Relaxed structures: P6/mmm ThIr5(10-10) on P-3m1 PtSe2(0001)

5 cells of ThIr5(10-10) on 9 of PtSe2(0001), with [1-21-6] along [5-4-10]; the film is strained by −1.0% and −4.2% in the plane and +2.8% along its normal. The learned potential PET-MAD placed the film on the substrate, for up to three pairs of terminations. DFT then relaxed up to 6 Å on each side of the interface, with the rest of the substrate held and the rest of the film rigid, and the same atoms of each slab alone.

The interface (75 Ir, 27 Pt, 54 Se and 15 Th atoms), relaxed in r2SCAN+rVV10:
171
Lattice="-1.8651 9.6915 0 -11.1908 0 0 0 0 40.32" pbc="T T F"
Se -9.32 1.076 6.502
Se -5.59 1.076 6.502
Se -1.86 1.076 6.502
Se -11.185 4.306 6.502
Se -7.455 4.306 6.502
Se -3.725 4.306 6.502
Se -9.32 7.537 6.502
Se -5.59 7.537 6.502
Se -1.86 7.537 6.502
Pt -9.32 3.229 7.808
Pt -5.59 3.229 7.808
Pt -1.86 3.229 7.808
Pt -11.186 6.46 7.808
Pt -7.455 6.46 7.808
Pt -3.725 6.46 7.808
Pt -13.051 9.691 7.808
Pt -9.32 9.691 7.808
Pt -5.59 9.691 7.808
Se -11.188 2.152 9.094
Se -7.458 2.152 9.094
Se -3.728 2.152 9.094
Se -9.323 5.383 9.094
Se -5.593 5.383 9.094
Se -1.863 5.383 9.094
Se -11.188 8.614 9.094
Se -7.458 8.614 9.094
Se -3.728 8.614 9.094
Se -9.326 1.077 11.794
Se -5.595 1.077 11.794
Se -1.865 1.077 11.794
Se -11.191 4.307 11.794
Se -7.461 4.307 11.794
Se -3.73 4.307 11.794
Se -9.326 7.538 11.794
Se -5.595 7.538 11.794
Se -1.865 7.538 11.794
Pt -7.461 0 13.096
Pt -3.73 0 13.096
Pt 0 0 13.096
Pt -9.326 3.231 13.096
Pt -5.595 3.231 13.096
Pt -1.865 3.231 13.096
Pt -11.191 6.461 13.096
Pt -7.461 6.461 13.096
Pt -3.73 6.461 13.096
Se -11.191 2.154 14.399
Se -7.461 2.154 14.399
Se -3.73 2.154 14.399
Se -9.326 5.384 14.399
Se -5.595 5.384 14.399
Se -1.865 5.384 14.399
Se -11.191 8.615 14.399
Se -7.461 8.615 14.399
Se -3.73 8.615 14.399
Se -9.195 1.17 16.85
Se -5.542 0.946 16.904
Se -1.814 1.021 16.917
Se -11.185 4.213 16.948
Se -7.356 4.455 16.899
Se -9.305 7.436 16.939
Se -3.676 4.382 16.961
Se -1.876 7.532 16.97
Se -5.597 7.578 17.158
Pt -11.133 0.003 18.105
Pt -5.563 3.263 18.067
Pt -9.253 3.231 18.166
Pt -1.861 3.188 18.226
Pt -11.164 6.422 18.201
Pt -9.305 9.669 18.156
Pt -3.743 0.017 18.333
Pt -3.706 6.489 18.341
Pt -7.49 6.426 18.371
Se -3.813 2.217 19.528
Se -7.333 2.259 19.488
Se -11.14 8.644 19.538
Se -11.454 1.899 19.677
Se -9.556 5.165 19.719
Se -1.693 5.392 19.705
Se -7.863 8.458 19.84
Se -5.609 5.465 19.907
Se -4.043 8.7 20.065
Ir -6.386 3.292 21.584
Ir -9.667 8.838 21.624
Ir -1.405 1.045 21.668
Ir -11.172 5.091 21.675
Ir -4.88 7.038 21.749
Th -4.492 0.254 21.871
Th -9.361 2.244 21.853
Th -3.022 3.979 21.981
Th -7.845 6.096 22.01
Th -1.688 7.954 21.964
Ir -6.989 1.173 23.01
Ir -11.753 3.033 23.159
Ir -5.366 4.968 23.308
Ir -10.441 7.012 23.256
Ir -4.144 8.967 23.381
Ir -9.833 4.586 23.905
Ir -0.18 0.594 24.002
Ir -5.054 2.498 23.964
Ir -3.488 6.573 24.044
Ir -8.352 8.446 23.951
Ir -10.781 9.491 23.994
Ir -7.436 3.558 24.094
Ir -1.122 5.409 24.111
Ir -2.533 1.735 24.161
Ir -5.951 7.344 24.232
Ir -4.44 0.127 24.846
Ir -9.502 2.171 24.833
Ir -3.213 4.121 24.88
Ir -7.967 6.006 24.937
Ir -12.605 7.879 24.867
Th -6.99 1.134 26.334
Ir -10.195 0.219 26.395
Ir -3.907 2.136 26.398
Th -0.635 3.098 26.442
Ir -8.701 4.04 26.398
Ir -2.366 6.025 26.416
Ir -7.263 8.008 26.422
Th -5.509 5.002 26.481
Th -10.288 6.958 26.485
Th -3.919 8.879 26.461
Ir -4.532 0.174 28.005
Ir -9.381 2.112 28.005
Ir -3.04 4.051 28.005
Ir -7.889 5.989 28.005
Ir -1.548 7.927 28.005
Ir -2.442 1.577 28.563
Ir -7.291 3.515 28.563
Ir -12.14 5.454 28.563
Ir -5.799 7.392 28.563
Ir -10.648 9.33 28.563
Ir -11.209 0.608 28.998
Ir -4.867 2.547 28.998
Ir -9.717 4.485 28.998
Ir -3.375 6.423 28.998
Ir -8.225 8.362 28.998
Ir -6.974 1.171 29.649
Ir -0.633 3.109 29.649
Ir -5.482 5.048 29.649
Ir -10.332 6.986 29.649
Ir -3.99 8.924 29.649
Ir -1.47 1.214 31.126
Th -9.507 1.872 31.079
Ir -6.319 3.152 31.126
Th -3.165 3.811 31.079
Ir -11.169 5.09 31.126
Th -8.015 5.749 31.079
Ir -4.827 7.029 31.126
Th -1.673 7.687 31.079
Ir -9.677 8.967 31.126
Th -6.523 9.626 31.079
Ir -0.457 0.128 33.22
Ir -2.925 1.117 33.249
Ir -5.306 2.067 33.22
Ir -7.775 3.056 33.249
Ir -10.155 4.005 33.22
Ir -1.433 4.994 33.249
Ir -3.814 5.943 33.22
Ir -6.282 6.932 33.249
Ir -8.663 7.882 33.22
Ir -11.132 8.871 33.249
Ir -7.283 0.629 33.693
Ir -0.941 2.568 33.693
Ir -5.79 4.506 33.693
Ir -10.64 6.444 33.693
Ir -4.298 8.383 33.693
Ir -9.717 1.594 33.994
Ir -3.375 3.533 33.994
Ir -8.225 5.471 33.994
Ir -1.883 7.409 33.994
Ir -6.733 9.347 33.994

The strained slab of P6/mmm ThIr5(10-10) alone (75 Ir and 15 Th atoms), relaxed in r2SCAN+rVV10:
90
Lattice="-1.8651 9.6915 0 -11.1908 0 0 0 0 25.6" pbc="T T F"
Ir -11.399 5.066 6.58
Ir -4.997 7.245 6.595
Ir -1.679 1.14 6.671
Ir -6.509 2.842 6.662
Ir -9.778 9.293 6.658
Th -4.487 0.15 6.824
Th -3.01 3.99 6.819
Th -12.7 7.95 6.789
Th -9.348 2.128 6.882
Th -7.902 5.969 6.904
Ir -5.496 5.007 7.77
Ir -10.337 6.984 7.834
Ir -0.673 3.114 8.11
Ir -3.79 8.767 8.202
Ir -6.757 1.03 8.398
Ir -11.246 0.721 8.838
Ir -9.773 4.524 8.85
Ir -4.859 2.694 8.886
Ir -3.515 6.276 8.888
Ir -8.351 8.243 8.892
Ir -7.297 3.548 9.098
Ir -12.128 5.572 9.127
Ir -5.837 7.414 9.114
Ir -10.74 9.258 9.127
Ir -2.496 1.479 9.159
Ir -4.634 0.181 9.721
Ir -1.727 7.97 9.711
Ir -9.269 2.064 9.763
Ir -2.797 3.949 9.792
Ir -7.801 5.925 9.849
Ir -10.145 0.14 11.329
Ir -3.806 2.09 11.333
Ir -8.657 4.029 11.328
Th -5.349 4.958 11.331
Ir -2.31 5.993 11.329
Th -10.267 6.91 11.348
Ir -7.137 7.926 11.332
Th -11.679 3.007 11.413
Th -6.929 1.109 11.481
Th -3.961 8.868 11.462
Ir -4.504 0.146 12.935
Ir -9.353 2.084 12.935
Ir -3.012 4.023 12.935
Ir -7.861 5.961 12.935
Ir -1.52 7.899 12.935
Ir -2.414 1.549 13.493
Ir -7.263 3.487 13.493
Ir -12.113 5.426 13.493
Ir -5.771 7.364 13.493
Ir -10.62 9.302 13.493
Ir -11.181 0.58 13.928
Ir -4.839 2.519 13.928
Ir -9.689 4.457 13.928
Ir -3.347 6.395 13.928
Ir -8.197 8.334 13.928
Ir -6.947 1.143 14.579
Ir -0.605 3.081 14.579
Ir -5.454 5.019 14.579
Ir -10.304 6.958 14.579
Ir -3.962 8.896 14.579
Th -9.479 1.844 16.009
Th -3.138 3.782 16.009
Th -7.987 5.721 16.009
Th -1.645 7.659 16.009
Th -6.495 9.598 16.009
Ir -1.442 1.186 16.057
Ir -6.292 3.124 16.057
Ir -11.141 5.062 16.057
Ir -4.8 7 16.057
Ir -9.649 8.939 16.057
Ir -0.429 0.1 18.151
Ir -2.897 1.089 18.179
Ir -5.278 2.038 18.151
Ir -7.747 3.028 18.179
Ir -10.128 3.977 18.151
Ir -1.405 4.966 18.179
Ir -3.786 5.915 18.151
Ir -6.255 6.904 18.179
Ir -8.636 7.853 18.151
Ir -11.104 8.842 18.179
Ir -7.255 0.601 18.623
Ir -0.913 2.54 18.623
Ir -5.763 4.478 18.623
Ir -10.612 6.416 18.623
Ir -4.271 8.355 18.623
Ir -9.689 1.566 18.925
Ir -3.348 3.505 18.925
Ir -8.197 5.443 18.925
Ir -1.855 7.381 18.925
Ir -6.705 9.319 18.925

The interface (75 Ir, 27 Pt, 54 Se and 15 Th atoms), relaxed in r2SCAN+rVV10:
171
Lattice="-1.8651 9.6915 0 -11.1908 0 0 0 0 40.32" pbc="T T F"
Se -9.32 1.076 6.518
Se -5.59 1.076 6.518
Se -1.86 1.076 6.518
Se -11.185 4.306 6.518
Se -7.455 4.306 6.518
Se -3.725 4.306 6.518
Se -9.32 7.537 6.518
Se -5.59 7.537 6.518
Se -1.86 7.537 6.518
Pt -9.32 3.229 7.823
Pt -5.59 3.229 7.823
Pt -1.86 3.229 7.823
Pt -11.186 6.46 7.823
Pt -7.455 6.46 7.823
Pt -3.725 6.46 7.823
Pt -13.051 9.691 7.823
Pt -9.32 9.691 7.823
Pt -5.59 9.691 7.823
Se -11.188 2.152 9.109
Se -7.458 2.152 9.109
Se -3.728 2.152 9.109
Se -9.323 5.383 9.109
Se -5.593 5.383 9.109
Se -1.863 5.383 9.109
Se -11.188 8.614 9.109
Se -7.458 8.614 9.109
Se -3.728 8.614 9.109
Se -9.326 1.077 11.809
Se -5.595 1.077 11.809
Se -1.865 1.077 11.809
Se -11.191 4.307 11.809
Se -7.461 4.307 11.809
Se -3.73 4.307 11.809
Se -9.326 7.538 11.809
Se -5.595 7.538 11.809
Se -1.865 7.538 11.809
Pt -7.461 0 13.112
Pt -3.73 0 13.112
Pt 0 0 13.112
Pt -9.326 3.231 13.112
Pt -5.595 3.231 13.112
Pt -1.865 3.231 13.112
Pt -11.191 6.461 13.112
Pt -7.461 6.461 13.112
Pt -3.73 6.461 13.112
Se -11.191 2.154 14.414
Se -7.461 2.154 14.414
Se -3.73 2.154 14.414
Se -9.326 5.384 14.414
Se -5.595 5.384 14.414
Se -1.865 5.384 14.414
Se -11.191 8.615 14.414
Se -7.461 8.615 14.414
Se -3.73 8.615 14.414
Se -9.325 1.111 16.916
Se -5.56 1.089 16.916
Se -11.174 4.274 16.905
Se -9.29 7.539 16.885
Se -1.831 1.085 16.987
Se -7.435 4.325 16.956
Se -3.686 4.365 16.97
Se -1.892 7.559 16.961
Se -5.526 7.584 17.052
Pt -7.429 0.006 18.148
Pt -11.166 6.435 18.149
Pt -9.329 3.237 18.23
Pt -5.546 3.248 18.173
Pt -1.835 3.258 18.246
Pt -7.46 6.47 18.233
Pt -11.153 0.001 18.257
Pt -3.734 0.065 18.274
Pt -3.685 6.494 18.335
Se -11.226 2.104 19.633
Se -9.405 5.339 19.553
Se -1.744 5.365 19.599
Se -11.185 8.517 19.55
Se -7.458 8.58 19.576
Se -7.547 2.086 19.663
Se -3.702 2.177 19.656
Se -5.663 5.457 19.728
Se -3.748 8.819 19.766
Ir -5.702 3.046 21.095
Ir -9.291 9.076 21.209
Ir -1.783 1.402 21.387
Ir -4.546 7.068 21.429
Ir -11.067 5.222 21.506
Ir -11.511 7.875 21.88
Ir -7.037 7.941 21.968
Ir -8.046 1.881 22.119
Ir -10.635 2.467 22.055
Ir -6.654 5.413 22.156
Ir -5.702 0.819 22.404
Ir -4.232 4.675 22.424
Ir -9.224 6.796 22.401
Ir -2.676 8.823 22.351
Ir -1.636 3.701 22.521
Ir -2.151 6.192 22.48
Ir -5.138 9.402 22.518
Ir -8.903 4.293 22.61
Ir -3.621 2.209 23.117
Ir -9.847 0.331 23.224
Ir -9.228 2.478 24.445
Th -6.223 3.27 24.402
Ir -12.581 7.861 24.386
Ir -7.749 6.099 24.461
Th -4.615 7.095 24.471
Th -9.278 8.956 24.502
Ir -4.545 0.298 24.632
Th -1.2 1.339 24.598
Ir -2.968 4.395 24.583
Th -10.913 5.196 24.608
Ir -9.964 0.307 25.811
Ir -3.741 2.333 25.891
Ir -8.462 4.219 26.147
Ir -6.961 8.02 26.087
Ir -2.139 6.171 26.155
Ir -7.862 1.725 26.687
Ir -1.52 3.663 26.687
Ir -6.37 5.602 26.687
Ir -11.219 7.54 26.687
Ir -4.877 9.478 26.687
Ir -5.438 0.756 27.122
Ir -10.287 2.695 27.122
Ir -3.946 4.633 27.122
Ir -8.795 6.571 27.122
Ir -2.454 8.509 27.122
Ir -1.187 1.291 27.681
Ir -6.036 3.23 27.681
Ir -10.886 5.168 27.681
Ir -4.544 7.106 27.681
Ir -9.394 9.045 27.681
Th -9.94 0.323 29.191
Ir -6.936 1.351 29.241
Th -3.598 2.261 29.191
Ir -11.785 3.289 29.241
Th -8.448 4.2 29.191
Ir -5.444 5.228 29.241
Th -2.106 6.138 29.191
Ir -10.293 7.166 29.241
Th -6.956 8.076 29.191
Ir -3.952 9.104 29.241
Ir -1.19 1.292 30.763
Ir -6.04 3.231 30.763
Ir -10.889 5.169 30.763
Ir -4.548 7.107 30.763
Ir -9.397 9.045 30.763
Ir -5.414 0.749 31.327
Ir -10.263 2.687 31.327
Ir -3.921 4.625 31.327
Ir -8.771 6.563 31.327
Ir -2.429 8.502 31.327
Ir -7.865 1.723 31.806
Ir -1.523 3.661 31.806
Ir -6.372 5.599 31.806
Ir -11.222 7.538 31.806
Ir -4.88 9.476 31.806
Ir -9.951 0.321 32.448
Ir -3.61 2.259 32.448
Ir -8.459 4.197 32.448
Ir -2.118 6.136 32.448
Ir -6.967 8.074 32.448
Th -1.174 1.29 33.699
Th -6.024 3.228 33.699
Th -10.873 5.166 33.699
Th -4.531 7.104 33.699
Th -9.381 9.043 33.699
Ir -4.719 0.46 33.893
Ir -9.568 2.399 33.893
Ir -3.227 4.337 33.893
Ir -8.076 6.275 33.893
Ir -1.735 8.214 33.893

The strained slab of P6/mmm ThIr5(10-10) alone (75 Ir and 15 Th atoms), relaxed in r2SCAN+rVV10:
90
Lattice="-1.8651 9.6915 0 -11.1908 0 0 0 0 25.6" pbc="T T F"
Ir -10.048 0.312 6.5
Ir -9.415 9.051 6.549
Ir -1.37 1.264 6.565
Ir -3.798 2.247 6.735
Ir -6.973 8.065 6.702
Ir -4.447 7.085 6.913
Ir -6.319 3.217 6.957
Ir -10.972 5.156 7.165
Ir -5.674 0.766 7.462
Ir -8.177 1.613 7.506
Ir -10.594 2.583 7.466
Ir -1.81 3.567 7.521
Ir -4.223 4.588 7.507
Ir -6.529 5.736 7.526
Ir -8.945 6.742 7.505
Ir -11.354 7.735 7.481
Ir -2.592 8.687 7.484
Ir -5.09 9.527 7.466
Ir -8.626 4.197 7.809
Ir -2.13 6.12 7.81
Th -1.182 1.268 9.617
Th -9.477 9.008 9.616
Ir -4.428 0.299 9.672
Ir -9.277 2.317 9.715
Ir -2.908 4.273 9.716
Ir -7.848 6.037 9.724
Ir -12.659 7.991 9.707
Th -5.999 3.206 9.773
Th -4.625 7.087 9.752
Th -10.901 5.124 9.894
Ir -9.99 0.287 11.115
Ir -3.603 2.213 11.114
Ir -7.04 8.047 11.118
Ir -8.433 4.13 11.277
Ir -2.174 6.119 11.269
Ir -7.877 1.683 11.861
Ir -1.535 3.622 11.861
Ir -6.385 5.56 11.861
Ir -11.234 7.498 11.861
Ir -4.892 9.436 11.861
Ir -5.453 0.714 12.296
Ir -10.302 2.653 12.296
Ir -3.961 4.591 12.296
Ir -8.81 6.529 12.296
Ir -2.469 8.468 12.296
Ir -1.202 1.25 12.855
Ir -6.051 3.188 12.855
Ir -10.901 5.126 12.855
Ir -4.559 7.064 12.855
Ir -9.409 9.003 12.855
Th -9.955 0.281 14.365
Ir -6.951 1.309 14.415
Th -3.613 2.22 14.365
Ir -11.8 3.248 14.415
Th -8.463 4.158 14.365
Ir -5.459 5.186 14.415
Th -2.121 6.096 14.365
Ir -10.308 7.124 14.415
Th -6.971 8.034 14.365
Ir -3.967 9.062 14.415
Ir -1.205 1.25 15.937
Ir -6.055 3.189 15.937
Ir -10.904 5.127 15.937
Ir -4.563 7.065 15.937
Ir -9.412 9.004 15.937
Ir -5.429 0.707 16.5
Ir -10.278 2.645 16.5
Ir -3.936 4.583 16.5
Ir -8.786 6.522 16.5
Ir -2.444 8.46 16.5
Ir -7.88 1.681 16.98
Ir -1.538 3.619 16.98
Ir -6.388 5.558 16.98
Ir -11.237 7.496 16.98
Ir -4.895 9.434 16.98
Ir -9.966 0.279 17.622
Ir -3.625 2.217 17.622
Ir -8.474 4.155 17.622
Ir -2.133 6.094 17.622
Ir -6.982 8.032 17.622
Th -1.189 1.248 18.873
Th -6.038 3.186 18.873
Th -10.888 5.124 18.873
Th -4.546 7.063 18.873
Th -9.396 9.001 18.873
Ir -4.734 0.419 19.067
Ir -9.583 2.357 19.067
Ir -3.242 4.295 19.067
Ir -8.091 6.233 19.067
Ir -1.75 8.172 19.067
